Relaxed point defects in V5Al2C3 (R-3m)

Each is one defect in a periodic cell, named by the atoms that it adds and removes. Nearby atoms may have rearranged, and its site needn't be the most stable one. Unless it was free, the lattice is the bulk crystal's, which may come from another functional.

One interstitial He atom (Al6C9HeV15), relaxed in r2SCAN with the lattice free:
31
Lattice="0 1.6907 -15.5012 8.7823 1.6907 -15.5012 -13.1735 -4.2259 15.5013" pbc="T T T"
C 7.319 2.536 -23.264
Al 2.927 1.694 -19.937
Al 5.851 1.689 -19.937
V 1.464 0.848 -17.791
V 2.927 1.687 -15.504
C -1.464 0.846 -14.275
C 1.464 0.846 -14.271
C 4.391 0.846 -14.271
V -2.913 0.008 -13.216
V -0.014 0.008 -13.216
Al -4.181 -0.723 -11.073
He -1.464 0.843 -10.462
V -2.982 -0.031 -8.772
V 0.055 -0.031 -8.772
V 2.927 0.064 -8.772
C -8.782 -1.69 -7.663
V -7.312 -0.85 -6.59
V -4.398 -0.85 -6.59
V -1.464 -0.837 -6.59
Al 0.004 -0.002 -4.435
V -4.391 -0.843 -2.289
V -1.464 -0.843 -2.287
C -8.782 -1.69 -1.233
C -5.855 -1.689 -1.233
C -2.928 -1.69 -1.233
V -7.322 -2.533 -0.003
V -4.388 -2.533 -0.003
V -5.855 -1.708 2.285
Al -10.246 -2.779 4.429
Al -7.528 -2.414 4.429
C -11.71 -3.381 7.838

One interstitial Co atom (Al18C27CoV45), relaxed in r2SCAN with the lattice free:
91
Lattice="8.7404 0 0 -13.1105 -7.5689 -0.0006 26.2211 6.7266 -15.4671" pbc="T T T"
V 16.026 -0.837 -15.455
V 18.939 -0.835 -15.463
V 21.853 -0.835 -15.463
V 20.396 1.689 -15.46
V 21.852 4.212 -15.454
V 27.681 4.212 -15.454
V 17.492 1.684 -15.437
V 23.3 1.684 -15.437
V 24.766 4.222 -15.436
C 16.026 0.845 -14.214
C 18.943 0.847 -14.219
C 21.849 0.847 -14.219
C 20.396 3.371 -14.222
C 23.307 3.373 -14.213
C 26.226 3.373 -14.213
C 24.766 5.897 -14.219
C 27.679 5.894 -14.224
C 30.594 5.894 -14.224
V 14.568 0.007 -13.157
V 17.484 0.007 -13.157
V 20.396 0.008 -13.159
V 18.941 2.532 -13.153
V 21.851 2.532 -13.153
V 24.766 2.532 -13.153
V 23.308 5.057 -13.155
V 26.225 5.057 -13.155
V 29.136 5.056 -13.154
Al 10.197 -0.832 -10.996
Al 13.114 -0.832 -10.996
Al 16.026 -0.826 -11.002
Al 14.575 1.683 -11.001
Al 17.476 1.683 -11.001
Al 20.396 1.683 -11.003
Al 18.936 4.215 -11.004
Al 21.856 4.215 -11.004
Al 24.766 4.211 -10.995
V 7.286 -2.493 -8.871
V 13.131 2.521 -8.871
V 18.921 2.521 -8.871
V 4.368 -2.512 -8.845
V 10.203 -2.512 -8.845
V 8.74 0.009 -8.836
V 11.656 0.003 -8.845
V 14.572 0.009 -8.836
V 16.026 2.528 -8.837
C 20.396 3.371 -7.813
C 1.463 -4.194 -7.73
C 4.368 -4.194 -7.73
C 5.824 -1.673 -7.729
C 8.747 -1.673 -7.729
C 11.656 -1.675 -7.73
C 10.2 0.843 -7.73
C 13.112 0.843 -7.73
C 16.026 0.848 -7.705
V 5.873 -3.383 -6.674
V 8.699 -3.383 -6.674
V 11.656 1.738 -6.674
V 2.915 -3.335 -6.592
V 7.286 -0.848 -6.602
V 10.219 -0.847 -6.591
V 13.092 -0.847 -6.591
V 14.557 1.696 -6.603
V 17.495 1.696 -6.603
Al -2.897 -5.031 -4.454
Al -0.012 -5.031 -4.454
Al 2.915 -5.034 -4.454
Al 1.098 -2.723 -4.468
Al 4.733 -2.723 -4.468
Al 7.286 -2.531 -4.453
Co 2.915 -1.677 -4.461
Al 5.826 0.006 -4.453
Al 8.745 0.006 -4.453
Al 11.656 0.421 -4.467
V -7.292 -5.875 -2.301
V -4.358 -5.875 -2.301
V 2.915 -3.335 -2.306
V 1.479 -0.847 -2.307
V 4.352 -0.847 -2.307
V 7.286 -0.848 -2.301
V -1.455 -5.847 -2.239
V -2.881 -3.375 -2.239
V -0.029 -3.375 -2.239
C -8.738 -6.726 -1.225
C -5.825 -6.721 -1.242
C -2.912 -6.726 -1.225
C -4.373 -4.195 -1.224
C -1.455 -4.198 -1.171
C 1.464 -4.195 -1.224
C 0.007 -1.672 -1.223
C 2.915 -1.675 -1.219
C 5.824 -1.672 -1.223

One interstitial Ni atom (Al18C27NiV45), relaxed in r2SCAN with the lattice free:
91
Lattice="8.7429 0 0 -13.1144 -7.5711 -0.0008 26.2287 6.7283 -15.4657" pbc="T T T"
V 21.857 4.197 -15.461
V 27.691 4.197 -15.461
V 29.146 6.715 -15.461
V 17.497 1.667 -15.442
V 23.308 1.667 -15.442
V 24.774 4.205 -15.442
C 16.031 0.828 -14.22
C 18.949 0.83 -14.224
C 21.857 0.83 -14.224
C 20.403 3.355 -14.228
C 23.314 3.357 -14.219
C 26.234 3.357 -14.219
C 24.774 5.882 -14.224
C 27.688 5.878 -14.229
C 30.603 5.878 -14.229
V 14.573 -0.01 -13.162
V 17.489 -0.01 -13.162
V 20.403 -0.009 -13.163
V 18.948 2.516 -13.158
V 21.858 2.516 -13.158
V 24.774 2.516 -13.158
V 23.316 5.041 -13.16
V 26.233 5.041 -13.16
V 29.146 5.04 -13.161
Al 10.201 -0.85 -11.001
Al 13.118 -0.85 -11.001
Al 16.031 -0.844 -11.009
Al 14.58 1.667 -11.008
Al 17.483 1.667 -11.008
Al 20.403 1.666 -11.008
Al 18.942 4.2 -11.009
Al 21.864 4.2 -11.009
Al 24.774 4.195 -11.001
V 7.288 -2.512 -8.876
V 13.135 2.505 -8.876
V 18.928 2.505 -8.876
V 4.368 -2.529 -8.849
V 10.209 -2.529 -8.849
V 8.743 -0.008 -8.845
V 11.66 -0.016 -8.848
V 14.577 -0.008 -8.845
V 16.031 2.511 -8.845
C 20.403 3.355 -7.817
C 5.826 -1.689 -7.736
C 8.751 -1.689 -7.736
C 11.66 -1.693 -7.73
C 10.202 0.825 -7.736
C 13.118 0.825 -7.736
C 16.031 0.831 -7.716
C 14.58 3.358 -7.736
C 17.482 3.358 -7.736
V 5.871 -3.399 -6.678
V 8.706 -3.399 -6.678
V 11.66 1.717 -6.678
V 2.917 -3.359 -6.596
V 7.288 -0.863 -6.613
V 10.217 -0.861 -6.595
V 13.102 -0.861 -6.595
V 14.564 1.677 -6.613
V 17.498 1.677 -6.613
Al -2.9 -5.051 -4.46
Al -0.009 -5.051 -4.46
Al 2.917 -5.065 -4.462
Al 1.101 -2.74 -4.475
Al 4.733 -2.74 -4.475
Al 7.288 -2.547 -4.46
Al 5.838 -0.005 -4.461
Al 8.738 -0.005 -4.461
Al 11.66 0.403 -4.474
Ni 2.917 -1.694 -4.446
V -7.292 -5.895 -2.304
V -4.36 -5.895 -2.304
V 2.917 -3.361 -2.315
V 1.473 -0.861 -2.316
V 4.36 -0.861 -2.316
V 7.288 -0.863 -2.304
V -1.455 -5.868 -2.248
V -2.884 -3.392 -2.248
V -0.025 -3.392 -2.248
C -8.74 -6.746 -1.231
C -5.826 -6.74 -1.245
C -2.913 -6.746 -1.231
C -4.375 -4.213 -1.23
C -1.455 -4.216 -1.178
C 1.466 -4.213 -1.23
C 0.008 -1.689 -1.23
C 2.917 -1.692 -1.231
C 5.826 -1.689 -1.23
V -5.826 -5.056 0
V 0.003 -0.009 -0.001
V 5.831 -0.009 -0.001

One interstitial Cu atom (Al18C27CuV45), relaxed in r2SCAN with the lattice free:
91
Lattice="8.7484 0 0 -13.1227 -7.5758 -0.0009 26.2453 6.7322 -15.452" pbc="T T T"
V 13.125 -0.847 -15.44
V 18.955 -0.847 -15.44
V 17.507 1.675 -15.413
V 20.414 1.68 -15.438
V 23.322 1.675 -15.413
V 21.868 4.206 -15.436
V 24.789 4.214 -15.414
V 27.709 4.206 -15.436
V 29.163 6.724 -15.436
C 16.04 0.834 -14.194
C 18.96 0.836 -14.197
C 21.869 0.836 -14.197
C 20.414 3.364 -14.202
C 23.327 3.365 -14.193
C 26.25 3.365 -14.193
C 24.789 5.891 -14.197
C 27.705 5.888 -14.203
C 30.62 5.888 -14.203
V 14.581 -0.005 -13.137
V 17.499 -0.005 -13.137
V 20.414 -0.003 -13.138
V 18.959 2.523 -13.133
V 21.87 2.523 -13.133
V 24.789 2.523 -13.131
V 29.163 5.049 -13.136
V 23.329 5.05 -13.135
V 26.248 5.05 -13.135
Al 10.207 -0.845 -10.978
Al 13.125 -0.845 -10.978
Al 16.04 -0.839 -10.986
Al 14.588 1.674 -10.985
Al 17.492 1.674 -10.985
Al 20.414 1.673 -10.984
Al 18.952 4.209 -10.984
Al 21.877 4.209 -10.984
Al 24.789 4.205 -10.977
V 7.292 -2.509 -8.855
V 13.141 2.512 -8.855
V 18.939 2.512 -8.855
V 4.367 -2.523 -8.825
V 10.216 -2.523 -8.825
V 8.748 -0.003 -8.824
V 11.666 -0.012 -8.825
V 14.584 -0.003 -8.824
V 16.04 2.52 -8.825
C 20.414 3.363 -7.797
C 1.466 -4.21 -7.718
C 4.369 -4.21 -7.718
C 5.828 -1.683 -7.717
C 8.755 -1.683 -7.717
C 11.666 -1.687 -7.705
C 10.207 0.831 -7.717
C 13.125 0.831 -7.717
C 16.04 0.838 -7.7
V 5.871 -3.393 -6.661
V 8.713 -3.393 -6.661
V 11.666 1.722 -6.66
V 2.917 -3.361 -6.573
V 7.292 -0.856 -6.597
V 10.217 -0.851 -6.573
V 13.115 -0.851 -6.573
V 14.573 1.684 -6.597
V 17.507 1.684 -6.597
Al 1.076 -2.749 -4.458
Al 4.759 -2.749 -4.458
Al 11.666 0.437 -4.456
Al 2.917 -5.077 -4.446
Al -2.904 -5.048 -4.444
Al -0.01 -5.048 -4.444
Al 7.292 -2.542 -4.444
Cu 2.917 -1.689 -4.433
Al 5.854 0.008 -4.445
Al 8.73 0.008 -4.445
V -7.297 -5.893 -2.288
V -4.365 -5.893 -2.288
V 2.917 -3.362 -2.308
V 1.468 -0.852 -2.308
V 4.367 -0.852 -2.308
V 7.292 -0.856 -2.288
V -1.457 -5.867 -2.233
V -2.888 -3.387 -2.233
V -0.025 -3.387 -2.233
C -8.746 -6.744 -1.216
C -5.831 -6.738 -1.229
C -2.916 -6.744 -1.216
C -4.38 -4.21 -1.215
C -1.457 -4.212 -1.162
C 1.466 -4.21 -1.215
C 0.007 -1.683 -1.215
C 2.917 -1.687 -1.222
C 5.828 -1.683 -1.215

One interstitial O atom (Al18C27OV45), relaxed in r2SCAN with the lattice free:
91
Lattice="8.7174 0 0 -13.0761 -7.5492 -0.0007 26.1522 6.7089 -15.4605" pbc="T T T"
C 15.984 0.827 -14.246
C 18.894 0.823 -14.232
C 21.791 0.823 -14.232
C 20.343 3.344 -14.239
C 23.25 3.341 -14.246
C 26.153 3.341 -14.246
C 24.702 5.863 -14.23
C 27.61 5.857 -14.239
C 30.511 5.857 -14.239
V 14.541 -0.01 -13.176
V 17.428 -0.01 -13.176
V 20.343 -0.011 -13.164
V 18.884 2.512 -13.176
V 21.801 2.512 -13.176
V 24.702 2.505 -13.173
V 23.245 5.013 -13.176
V 26.159 5.013 -13.176
V 29.06 5.021 -13.16
Al 10.026 -0.937 -11.003
Al 13.225 -0.937 -11.003
Al 15.984 -0.839 -11.008
O 11.625 -0.014 -11.031
Al 14.536 1.667 -11.007
Al 17.432 1.667 -11.007
Al 20.343 1.833 -11.003
Al 18.878 4.174 -11.008
Al 21.808 4.174 -11.008
Al 24.702 4.174 -11.007
V 7.267 -2.529 -8.865
V 11.625 -0.012 -8.865
V 4.364 -2.537 -8.844
V 10.17 -2.537 -8.844
V 8.711 -0.011 -8.844
V 14.54 -0.011 -8.844
V 13.084 2.51 -8.844
V 15.984 2.503 -8.845
V 18.884 2.51 -8.844
C 5.816 -1.692 -7.734
C 8.717 -1.692 -7.734
C 11.625 -1.687 -7.742
C 10.176 0.823 -7.741
C 13.075 0.823 -7.741
C 15.984 0.828 -7.724
C 14.533 3.341 -7.724
C 17.435 3.341 -7.724
C 20.343 3.344 -7.734
V 2.908 -3.364 -6.617
V 5.817 -3.368 -6.615
V 8.717 -3.368 -6.615
V 7.267 -0.856 -6.615
V 10.173 -0.853 -6.624
V 13.078 -0.853 -6.624
V 11.625 1.663 -6.624
V 14.526 1.66 -6.616
V 17.442 1.66 -6.616
Al -2.902 -5.046 -4.468
Al 0 -5.046 -4.468
Al 2.908 -5.046 -4.472
Al 1.454 -2.528 -4.469
Al 4.362 -2.528 -4.469
Al 7.267 -2.53 -4.466
Al 5.814 -0.015 -4.468
Al 8.72 -0.015 -4.468
Al 11.625 -0.013 -4.47
V -7.261 -5.887 -2.314
V -4.357 -5.887 -2.314
V -1.451 -5.887 -2.314
V -2.904 -3.371 -2.314
V 0.002 -3.371 -2.314
V 2.908 -3.371 -2.316
V 1.455 -0.854 -2.314
V 4.362 -0.854 -2.314
V 7.267 -0.854 -2.313
C -8.714 -6.724 -1.247
C -5.809 -6.724 -1.246
C -2.905 -6.724 -1.247
C -4.358 -4.208 -1.247
C -1.451 -4.207 -1.248
C 1.456 -4.208 -1.247
C 0.002 -1.69 -1.246
C 2.908 -1.691 -1.249
C 5.814 -1.69 -1.246
V -8.716 -5.045 -0.012
V -5.809 -5.046 -0.009
V -2.903 -5.045 -0.012
V -4.357 -2.529 -0.015
V -1.451 -2.529 -0.012
V 1.456 -2.529 -0.015
V 0.002 -0.012 -0.008
V 2.908 -0.014 -0.015
V 5.814 -0.012 -0.008

One interstitial Zn atom (Al18C27V45Zn), relaxed in r2SCAN with the lattice free:
91
Lattice="8.7583 0 0 -13.1374 -7.5837 -0.0009 26.2749 6.7392 -15.439" pbc="T T T"
V 17.528 1.677 -15.427
V 23.349 1.677 -15.427
V 24.818 4.219 -15.427
C 16.059 0.836 -14.209
C 18.982 0.838 -14.213
C 21.895 0.838 -14.213
C 20.439 3.368 -14.218
C 23.355 3.37 -14.208
C 26.281 3.37 -14.208
C 24.818 5.899 -14.213
C 27.738 5.895 -14.22
C 30.656 5.895 -14.22
V 14.598 -0.005 -13.154
V 17.52 -0.005 -13.154
V 20.439 -0.003 -13.157
V 18.982 2.527 -13.15
V 21.895 2.527 -13.15
V 23.357 5.057 -13.152
V 26.279 5.057 -13.152
V 29.197 5.055 -13.154
V 24.818 2.526 -13.148
Al 10.219 -0.844 -10.997
Al 13.141 -0.844 -10.997
Al 16.059 -0.837 -11.006
Al 14.606 1.677 -11.005
Al 17.513 1.677 -11.005
Al 20.439 1.675 -11.003
Al 18.973 4.215 -11.004
Al 21.904 4.215 -11.004
Al 24.818 4.211 -10.996
V 7.301 -2.51 -8.879
V 13.158 2.516 -8.878
V 18.961 2.516 -8.878
V 4.372 -2.525 -8.845
V 10.23 -2.525 -8.845
V 8.759 -0.002 -8.844
V 11.68 -0.013 -8.845
V 14.601 -0.002 -8.844
V 16.059 2.524 -8.845
C 20.439 3.368 -7.825
C 5.836 -1.684 -7.742
C 8.767 -1.684 -7.742
C 11.68 -1.688 -7.727
C 10.22 0.833 -7.742
C 13.14 0.833 -7.742
C 16.059 0.84 -7.723
C 14.606 3.371 -7.742
C 17.513 3.371 -7.742
V 5.879 -3.396 -6.691
V 8.723 -3.396 -6.691
V 11.68 1.726 -6.69
V 2.922 -3.365 -6.593
V 7.301 -0.856 -6.625
V 10.228 -0.85 -6.592
V 13.132 -0.85 -6.592
V 14.591 1.687 -6.624
V 17.528 1.687 -6.624
Al -2.907 -5.053 -4.47
Al -0.007 -5.053 -4.47
Al 2.922 -5.096 -4.473
Al 1.036 -2.775 -4.484
Al 4.808 -2.775 -4.484
Al 7.301 -2.543 -4.47
Zn 2.922 -1.689 -4.466
Al 5.874 0.016 -4.472
Al 8.728 0.016 -4.472
Al 11.68 0.488 -4.482
V -7.304 -5.898 -2.314
V -4.369 -5.898 -2.314
V -1.457 -5.871 -2.256
V -2.891 -3.389 -2.256
V -0.024 -3.389 -2.256
V 2.922 -3.365 -2.343
V 1.471 -0.851 -2.344
V 4.373 -0.851 -2.344
V 7.301 -0.855 -2.314
C -5.836 -6.743 -1.258
C -8.755 -6.751 -1.243
C -2.918 -6.751 -1.243
C -4.384 -4.212 -1.242
C -1.457 -4.215 -1.186
C 1.469 -4.212 -1.242
C 0.008 -1.683 -1.242
C 2.922 -1.687 -1.25
C 5.835 -1.683 -1.242
V -5.836 -5.055 -0.016
V 1.467 -2.527 -0.013
V 4.377 -2.527 -0.013
V 2.922 -0.008 -0.014
V 5.839 -0.003 -0.017
V 8.763 -0.003 -0.017

One interstitial H atom (Al18C27HV45), relaxed in r2SCAN with the lattice free:
91
Lattice="8.6984 0 0 -13.0477 -7.532 -0.0007 26.0953 6.6936 -15.4767" pbc="T T T"
C 15.949 0.835 -14.261
C 18.85 0.835 -14.248
C 21.747 0.835 -14.248
C 20.299 3.345 -14.243
C 23.197 3.346 -14.248
C 26.098 3.346 -14.248
C 24.648 5.856 -14.246
C 27.547 5.855 -14.248
C 30.447 5.855 -14.248
V 14.506 0.003 -13.186
V 17.393 0.003 -13.186
V 20.299 -0.003 -13.17
V 18.847 2.509 -13.172
V 21.75 2.509 -13.172
V 24.648 2.503 -13.185
V 23.2 5.022 -13.17
V 26.095 5.022 -13.17
V 28.997 5.023 -13.172
Al 10.091 -0.805 -11.046
Al 13.109 -0.805 -11.046
Al 15.949 -0.835 -11.016
Al 14.504 1.669 -11.016
Al 17.395 1.669 -11.016
Al 20.299 1.67 -11.012
Al 24.648 4.114 -11.046
Al 18.847 4.183 -11.012
Al 21.75 4.183 -11.012
H 11.6 -1.675 -9.866
V 4.333 -2.502 -8.865
V 7.251 -2.511 -8.861
V 10.169 -2.502 -8.865
V 8.702 -0.003 -8.858
V 11.6 -0.023 -8.865
V 14.498 -0.003 -8.858
V 13.052 2.508 -8.86
V 15.949 2.51 -8.858
V 18.847 2.508 -8.86
C 5.8 -1.676 -7.743
C 8.702 -1.676 -7.743
C 11.6 -1.676 -7.673
C 10.151 0.833 -7.742
C 13.05 0.833 -7.742
C 15.949 0.835 -7.74
C 14.501 3.346 -7.742
C 17.398 3.346 -7.742
C 20.299 3.345 -7.746
V 2.902 -3.361 -6.615
V 5.801 -3.351 -6.628
V 8.701 -3.351 -6.628
V 7.251 -0.841 -6.623
V 10.141 -0.835 -6.614
V 13.059 -0.835 -6.614
V 11.6 1.671 -6.627
V 14.499 1.671 -6.622
V 17.4 1.671 -6.622
Al -2.897 -5.023 -4.472
Al 0.002 -5.023 -4.472
Al 2.902 -5.027 -4.468
Al 1.449 -2.515 -4.469
Al 4.355 -2.515 -4.469
Al 7.251 -2.514 -4.471
Al 5.804 -0.001 -4.468
Al 8.698 -0.001 -4.468
Al 11.6 0.001 -4.469
V -7.246 -5.862 -2.313
V -4.347 -5.862 -2.313
V -1.447 -5.862 -2.315
V -2.898 -3.351 -2.313
V 0.003 -3.351 -2.313
V 2.902 -3.351 -2.312
V 1.452 -0.841 -2.313
V 4.352 -0.841 -2.313
V 7.251 -0.841 -2.312
C -8.696 -6.698 -1.244
C -5.797 -6.698 -1.241
C -2.898 -6.698 -1.244
C -4.348 -4.186 -1.242
C -1.447 -4.186 -1.243
C 1.453 -4.186 -1.242
C 0.002 -1.676 -1.24
C 2.902 -1.677 -1.242
C 5.801 -1.676 -1.24
V -5.797 -5.023 -0.005
V -2.899 -5.022 -0.011
V 0.004 -5.022 -0.011
V -4.347 -2.512 -0.005
V -1.447 -2.511 -0.005
V 1.452 -2.512 -0.005
V 0.001 -0.002 -0.005
V 2.902 -0.004 -0.011
V 5.802 -0.002 -0.005

One interstitial N atom (Al18C27NV45), relaxed in r2SCAN with the lattice free:
91
Lattice="8.7286 0 0 -13.0928 -7.5589 -0.0007 26.1857 6.7175 -15.4248" pbc="T T T"
V 24.739 4.2 -15.417
V 27.637 4.2 -15.417
V 26.188 6.71 -15.417
C 16.007 0.836 -14.214
C 18.912 0.836 -14.214
C 21.824 0.84 -14.204
C 20.371 3.355 -14.204
C 23.276 3.355 -14.204
C 26.188 3.363 -14.174
C 24.738 5.874 -14.175
C 27.637 5.874 -14.175
C 30.552 5.878 -14.214
V 14.559 0.012 -13.147
V 17.459 -0.001 -13.145
V 20.359 0.012 -13.147
V 18.921 2.504 -13.147
V 21.824 2.518 -13.128
V 24.727 2.504 -13.147
V 23.263 5.04 -13.146
V 29.113 5.04 -13.146
V 26.188 5.039 -13.033
N 13.095 -2.522 -10.988
Al 10.171 -0.835 -10.982
Al 16.019 -0.835 -10.982
Al 13.095 -0.658 -10.982
Al 14.561 1.671 -10.982
Al 17.459 1.66 -10.982
Al 20.357 1.671 -10.982
Al 19.073 4.106 -10.982
Al 24.574 4.106 -10.982
Al 21.824 4.21 -10.982
V 4.367 -2.521 -8.969
V 7.291 -2.52 -8.822
V 10.171 -2.52 -8.822
V 8.731 -0.002 -8.82
V 11.631 0.01 -8.822
V 14.559 0.01 -8.822
V 13.095 2.518 -8.844
V 15.998 2.505 -8.822
V 18.921 2.505 -8.822
C 5.819 -1.683 -7.751
C 11.643 -1.683 -7.751
C 8.731 -1.68 -7.703
C 10.184 0.837 -7.703
C 13.095 0.839 -7.718
C 16.006 0.837 -7.703
C 14.549 3.357 -7.718
C 17.459 3.359 -7.75
C 20.37 3.357 -7.718
V 2.924 -3.355 -6.633
V 5.809 -3.355 -6.633
V 8.731 -3.369 -6.601
V 13.095 -0.856 -6.633
V 7.269 -0.847 -6.601
V 10.193 -0.847 -6.601
V 11.646 1.68 -6.6
V 14.544 1.68 -6.6
V 17.459 1.685 -6.601
Al -2.906 -5.035 -4.462
Al 0.002 -5.04 -4.454
Al 2.911 -5.035 -4.462
Al 1.461 -2.525 -4.46
Al 4.367 -2.522 -4.466
Al 7.272 -2.525 -4.46
Al 5.816 -0.005 -4.46
Al 8.731 -0.004 -4.462
Al 11.646 -0.005 -4.46
V -7.272 -5.883 -2.308
V -4.362 -5.886 -2.309
V -1.453 -5.883 -2.308
V -2.905 -3.362 -2.305
V 0.002 -3.361 -2.303
V 2.91 -3.362 -2.305
V 1.454 -0.845 -2.304
V 4.367 -0.845 -2.306
V 7.279 -0.845 -2.304
C -8.726 -6.721 -1.244
C -5.815 -6.724 -1.242
C -2.909 -6.724 -1.242
C -4.362 -4.202 -1.247
C -1.452 -4.199 -1.241
C 1.456 -4.199 -1.241
C 0.002 -1.681 -1.23
C 2.908 -1.682 -1.24
C 5.825 -1.682 -1.24
V -5.816 -5.041 -0.016
V -2.908 -5.041 -0.016
V 0.002 -5.041 -0.011
V 4.367 -2.522 -0.014
V 2.911 -0.001 -0.011
V 5.822 -0.001 -0.011

One interstitial F atom (Al18C27FV45), relaxed in r2SCAN with the lattice free:
91
Lattice="8.7242 0 0 -13.0863 -7.5543 -0.0008 26.1726 6.7133 -15.4868" pbc="T T T"
C 15.999 0.835 -14.271
C 18.902 0.835 -14.271
C 21.813 0.842 -14.27
C 20.364 3.352 -14.269
C 23.262 3.352 -14.269
C 26.175 3.356 -14.275
C 24.722 5.872 -14.275
C 27.628 5.872 -14.275
C 30.537 5.876 -14.271
V 14.544 0.001 -13.205
V 17.451 -0.001 -13.192
V 20.358 0.001 -13.205
V 18.907 2.515 -13.205
V 21.813 2.517 -13.179
V 24.719 2.515 -13.205
V 23.264 5.035 -13.205
V 26.175 5.035 -13.245
V 29.086 5.035 -13.205
F 13.089 -2.521 -11.056
Al 10.192 -0.849 -11.026
Al 15.985 -0.849 -11.026
Al 13.089 -0.552 -11.018
Al 14.576 1.657 -11.026
Al 17.451 1.689 -11.026
Al 20.325 1.657 -11.026
Al 19.157 4.05 -11.018
Al 24.469 4.05 -11.018
Al 21.813 4.233 -11.025
V 7.275 -2.517 -8.85
V 10.178 -2.517 -8.85
V 8.726 -0.002 -8.864
V 13.089 2.516 -8.883
V 4.364 -2.519 -8.808
V 11.63 -0.001 -8.849
V 14.547 -0.001 -8.849
V 15.998 2.513 -8.85
V 18.903 2.513 -8.85
C 4.364 -4.199 -7.732
C 5.818 -1.681 -7.731
C 8.726 -1.677 -7.737
C 11.634 -1.681 -7.731
C 10.177 0.835 -7.737
C 13.089 0.842 -7.743
C 16 0.835 -7.737
C 14.538 3.353 -7.743
C 20.363 3.353 -7.743
V 2.905 -3.364 -6.621
V 5.824 -3.364 -6.621
V 8.726 -3.362 -6.627
V 7.272 -0.843 -6.625
V 10.181 -0.843 -6.625
V 13.089 -0.836 -6.621
V 11.636 1.677 -6.627
V 14.541 1.677 -6.627
V 17.451 1.676 -6.624
Al -2.903 -5.04 -4.474
Al 0.002 -5.04 -4.475
Al 2.908 -5.04 -4.474
Al 1.454 -2.521 -4.474
Al 4.364 -2.52 -4.474
Al 7.275 -2.521 -4.474
Al 5.818 0 -4.473
Al 8.726 -0.003 -4.477
Al 11.635 0 -4.473
V -7.269 -5.88 -2.318
V -4.36 -5.88 -2.321
V -1.451 -5.88 -2.318
V -2.905 -3.362 -2.321
V 0.002 -3.362 -2.32
V 2.91 -3.362 -2.321
V 1.457 -0.843 -2.321
V 4.364 -0.843 -2.318
V 7.272 -0.843 -2.321
C -8.722 -6.717 -1.253
C -5.814 -6.716 -1.253
C -2.906 -6.716 -1.253
C -4.36 -4.199 -1.253
C -1.453 -4.199 -1.252
C 1.457 -4.199 -1.252
C 0.002 -1.681 -1.257
C 2.911 -1.682 -1.253
C 5.818 -1.682 -1.253
V -5.813 -5.037 -0.018
V -2.907 -5.037 -0.018
V 0.002 -5.039 -0.015
V -1.455 -2.521 -0.023
V 1.459 -2.521 -0.023
V 4.364 -2.521 -0.018
V 2.912 -0.001 -0.015
V 5.817 -0.001 -0.015
V 8.726 0.001 -0.023

One interstitial Cl atom (Al18C27ClV45), relaxed in r2SCAN with the lattice free:
91
Lattice="8.7638 0 0 -13.1456 -7.5886 -0.0007 26.2913 6.744 -15.4993" pbc="T T T"
C 16.072 0.839 -14.299
C 18.987 0.839 -14.299
C 21.912 0.851 -14.29
C 20.461 3.365 -14.29
C 23.363 3.365 -14.29
C 26.294 3.364 -14.303
C 24.827 5.903 -14.304
C 27.76 5.903 -14.304
C 30.675 5.903 -14.299
V 26.294 5.058 -13.319
V 14.617 0.008 -13.242
V 17.53 -0.001 -13.221
V 20.442 0.008 -13.242
V 18.994 2.517 -13.242
V 21.912 2.529 -13.17
V 24.829 2.517 -13.242
V 23.36 5.061 -13.242
V 29.227 5.061 -13.242
Cl 13.148 -2.531 -11.058
Al 10.23 -0.848 -11.032
Al 16.065 -0.848 -11.032
Al 13.148 -0.335 -11.018
Al 14.715 1.623 -11.034
Al 20.345 1.623 -11.034
Al 17.53 1.687 -11.031
Al 19.432 3.96 -11.018
Al 24.391 3.96 -11.018
Al 21.912 4.336 -11.033
V 13.148 2.528 -8.91
V 4.384 -2.531 -8.774
V 7.319 -2.522 -8.826
V 10.213 -2.522 -8.826
V 8.766 -0.002 -8.847
V 11.672 0.006 -8.826
V 14.623 0.006 -8.826
V 16.07 2.511 -8.825
V 18.99 2.511 -8.825
C 4.384 -4.223 -7.721
C 5.849 -1.686 -7.72
C 8.766 -1.683 -7.719
C 11.683 -1.686 -7.72
C 10.222 0.838 -7.719
C 16.074 0.838 -7.719
C 13.148 0.852 -7.741
C 14.599 3.365 -7.741
C 20.46 3.365 -7.741
V 2.915 -3.381 -6.618
V 5.853 -3.381 -6.618
V 8.766 -3.385 -6.626
V 7.303 -0.847 -6.613
V 10.229 -0.847 -6.613
V 13.148 -0.836 -6.618
V 11.696 1.688 -6.625
V 14.6 1.688 -6.625
V 17.53 1.686 -6.613
Al -2.915 -5.062 -4.473
Al 0.002 -5.062 -4.473
Al 2.919 -5.062 -4.473
Al 1.46 -2.535 -4.473
Al 4.384 -2.532 -4.475
Al 7.308 -2.535 -4.473
Al 5.843 0.002 -4.471
Al 8.766 -0.002 -4.473
Al 11.689 0.002 -4.471
V -7.301 -5.906 -2.32
V -4.38 -5.905 -2.326
V -1.458 -5.906 -2.32
V -2.92 -3.377 -2.324
V 0.002 -3.377 -2.323
V 2.924 -3.377 -2.324
V 1.463 -0.847 -2.326
V 4.384 -0.847 -2.322
V 7.305 -0.847 -2.326
C -8.762 -6.748 -1.264
C -5.839 -6.746 -1.263
C -2.92 -6.746 -1.263
C -4.38 -4.218 -1.26
C -1.461 -4.218 -1.262
C 1.465 -4.218 -1.262
C 0.002 -1.688 -1.267
C 2.924 -1.69 -1.263
C 5.844 -1.69 -1.263
V -5.835 -5.058 -0.027
V -2.924 -5.058 -0.027
V 0.002 -5.062 -0.03
V -1.466 -2.535 -0.039
V 1.47 -2.535 -0.039
V 4.384 -2.537 -0.027
V 2.925 -0.001 -0.03
V 5.843 -0.001 -0.03
V 8.766 0.007 -0.039
